Relaxed structures: Fm-3m Ir2P(100) on P4/nmm WO3(001)

2 cells of Ir2P(100) on 1 of WO3(001), with [010] along [100]; the film is strained by −4.1% and −4.1% in the plane and +1.3% along its normal. The learned potential PET-MAD placed the film on the substrate, for up to three pairs of terminations. DFT then relaxed up to 6 Å on each side of the interface, with the rest of the substrate held and the rest of the film rigid, and the same atoms of each slab alone.

The interface (20 Ir, 36 O, 10 P and 12 W atoms), relaxed in r2SCAN+rVV10:
78
Lattice="5.3025 0 0 0 5.3025 0 0 0 51.84" pbc="T T F"
O 0 2.65 6.707
W 0.006 2.653 8.392
O 1.351 1.299 8.667
O 3.949 1.298 8.669
O 1.346 4.006 8.657
O 3.942 3.998 8.657
W 2.656 0.001 9.083
O 5.3 2.655 10.715
O 2.653 5.3 10.801
W 0 2.651 12.47
O 1.326 1.326 12.726
O 3.977 1.326 12.726
O 1.326 3.977 12.726
O 3.977 3.977 12.726
W 2.651 0 12.983
O 0 2.651 14.637
O 2.651 0 14.736
W 0 2.651 16.39
O 1.326 1.326 16.647
O 3.977 1.326 16.647
O 1.326 3.977 16.647
O 3.977 3.977 16.647
W 2.651 0 16.903
O 0 2.651 18.557
O 2.651 0 18.656
W 0 2.651 20.31
O 1.326 1.326 20.567
O 3.977 1.326 20.567
O 1.326 3.977 20.567
O 3.977 3.977 20.567
W 2.651 0 20.824
O 0 2.651 22.478
O 2.651 0 22.577
W 0 2.651 24.231
O 1.326 1.326 24.487
O 3.977 1.326 24.487
O 1.326 3.977 24.487
O 3.977 3.977 24.487
W 2.651 0 24.758
O 5.296 2.647 26.389
O 2.647 5.298 26.532
W 5.29 2.641 28.111
O 1.291 1.337 28.515
O 3.99 1.342 28.518
O 1.289 3.941 28.525
O 3.986 3.945 28.517
W 2.639 5.291 28.688
O 2.646 0 30.436
Ir 2.762 0.12 32.423
Ir 0.103 0.776 32.467
Ir 3.418 2.763 32.468
Ir 0.758 3.418 32.491
P 1.763 1.75 33.778
P 4.393 4.423 33.778
Ir 3.011 0.369 35.209
Ir 0.365 0.475 35.245
Ir 3.116 3.026 35.245
Ir 0.462 3.122 35.249
P 4.387 1.745 36.66
P 1.744 4.405 36.656
Ir 0.414 0.423 38.059
Ir 3.065 0.423 38.059
Ir 0.414 3.074 38.059
Ir 3.065 3.074 38.059
P 1.74 1.749 39.461
P 4.391 4.4 39.461
Ir 0.414 0.421 40.843
Ir 3.065 0.421 40.843
Ir 0.414 3.073 40.843
Ir 3.065 3.073 40.843
P 4.392 1.748 42.277
P 1.74 4.399 42.277
Ir 0.415 0.42 43.664
Ir 3.065 0.42 43.663
Ir 0.414 3.071 43.663
Ir 3.066 3.071 43.664
P 1.739 1.745 45.022
P 4.39 4.396 45.022

The strained slab of Fm-3m Ir2P(100) alone (20 Ir and 10 P atoms), relaxed in r2SCAN+rVV10:
30
Lattice="5.3025 0 0 0 5.3025 0 0 0 25.6" pbc="T T F"
Ir 0.741 0.047 6.483
Ir 3.393 0.757 6.483
Ir 0.032 2.699 6.483
Ir 2.683 3.408 6.483
P 1.712 1.728 7.774
P 4.363 4.379 7.774
Ir 0.431 0.358 9.252
Ir 3.082 0.447 9.252
Ir 0.342 3.01 9.252
Ir 2.993 3.098 9.252
P 4.363 1.728 10.666
P 1.711 4.38 10.666
Ir 0.386 0.403 12.068
Ir 3.037 0.403 12.068
Ir 0.386 3.054 12.068
Ir 3.037 3.054 12.068
P 1.711 1.728 13.47
P 4.363 4.38 13.47
Ir 0.386 0.401 14.852
Ir 3.037 0.401 14.852
Ir 0.386 3.052 14.852
Ir 3.037 3.052 14.852
P 4.364 1.727 16.285
P 1.712 4.378 16.285
Ir 0.387 0.4 17.673
Ir 3.037 0.4 17.672
Ir 0.386 3.051 17.672
Ir 3.038 3.051 17.673
P 1.711 1.725 19.031
P 4.362 4.376 19.031

The interface (20 Ir, 36 O, 10 P and 12 W atoms), relaxed in r2SCAN+rVV10:
78
Lattice="5.3025 0 0 0 5.3025 0 0 0 51.2" pbc="T T F"
O 0 2.65 6.832
W 0.006 2.653 8.517
O 1.351 1.299 8.791
O 3.949 1.298 8.793
O 1.346 4.006 8.781
O 3.942 3.998 8.781
W 2.656 0.001 9.207
O 5.3 2.655 10.839
O 2.653 5.3 10.925
W 0 2.651 12.594
O 1.326 1.326 12.851
O 3.977 1.326 12.851
O 1.326 3.977 12.851
O 3.977 3.977 12.851
W 2.651 0 13.107
O 0 2.651 14.761
O 2.651 0 14.86
W 0 2.651 16.514
O 1.326 1.326 16.771
O 3.977 1.326 16.771
O 1.326 3.977 16.771
O 3.977 3.977 16.771
W 2.651 0 17.027
O 0 2.651 18.681
O 2.651 0 18.78
W 0 2.651 20.434
O 1.326 1.326 20.691
O 3.977 1.326 20.691
O 1.326 3.977 20.691
O 3.977 3.977 20.691
W 2.651 0 20.948
O 0 2.651 22.602
O 2.651 0 22.701
W 0 2.651 24.355
O 1.326 1.326 24.612
O 3.977 1.326 24.612
O 1.326 3.977 24.612
O 3.977 3.977 24.612
W 2.651 0 24.756
O 0.001 2.652 26.522
O 2.651 0 26.637
W 0.001 2.652 28.247
W 2.652 0.001 28.519
O 1.275 1.303 28.598
O 3.954 1.379 28.596
O 1.351 3.925 28.598
O 4.03 4.002 28.598
O 2.653 0.002 30.47
P 0.004 2.655 31.814
P 2.655 0.003 31.997
Ir 1.322 1.337 33.259
Ir 3.989 1.337 33.258
Ir 1.322 3.972 33.259
Ir 3.989 3.972 33.259
P 0.004 0.004 34.692
P 2.656 2.655 34.692
Ir 1.329 1.33 36.156
Ir 3.982 1.33 36.156
Ir 1.329 3.98 36.156
Ir 3.982 3.98 36.156
P 2.656 0.004 37.571
P 0.004 2.655 37.571
Ir 1.33 1.329 38.972
Ir 3.981 1.329 38.972
Ir 1.33 3.981 38.972
Ir 3.981 3.981 38.972
P 0.005 0.005 40.36
P 2.656 2.656 40.36
Ir 1.33 1.329 41.749
Ir 3.982 1.33 41.749
Ir 1.331 3.981 41.749
Ir 3.981 3.98 41.749
P 2.658 0.006 43.181
P 0.007 2.657 43.181
Ir 1.335 1.33 44.489
Ir 3.983 1.33 44.49
Ir 1.331 3.981 44.49
Ir 3.986 3.981 44.489

The strained slab of Fm-3m Ir2P(100) alone (20 Ir and 10 P atoms), relaxed in r2SCAN+rVV10:
30
Lattice="5.3025 0 0 0 5.3025 0 0 0 25.6" pbc="T T F"
P 2.655 0.008 6.44
P 0.004 2.659 6.44
Ir 1.329 1.333 7.827
Ir 3.981 1.333 7.827
Ir 1.329 3.985 7.827
Ir 3.981 3.985 7.827
P 0.004 0.008 9.249
P 2.655 2.659 9.249
Ir 1.329 1.334 10.708
Ir 3.981 1.334 10.708
Ir 1.329 3.985 10.708
Ir 3.981 3.985 10.708
P 2.655 0.008 12.125
P 0.004 2.659 12.125
Ir 1.329 1.334 13.526
Ir 3.981 1.334 13.526
Ir 1.329 3.985 13.526
Ir 3.981 3.985 13.526
P 0.004 0.009 14.913
P 2.656 2.66 14.913
Ir 1.33 1.333 16.302
Ir 3.981 1.334 16.302
Ir 1.33 3.985 16.302
Ir 3.981 3.985 16.302
P 2.658 0.01 17.735
P 0.006 2.661 17.735
Ir 1.334 1.334 19.043
Ir 3.982 1.334 19.043
Ir 1.331 3.986 19.043
Ir 3.985 3.986 19.043
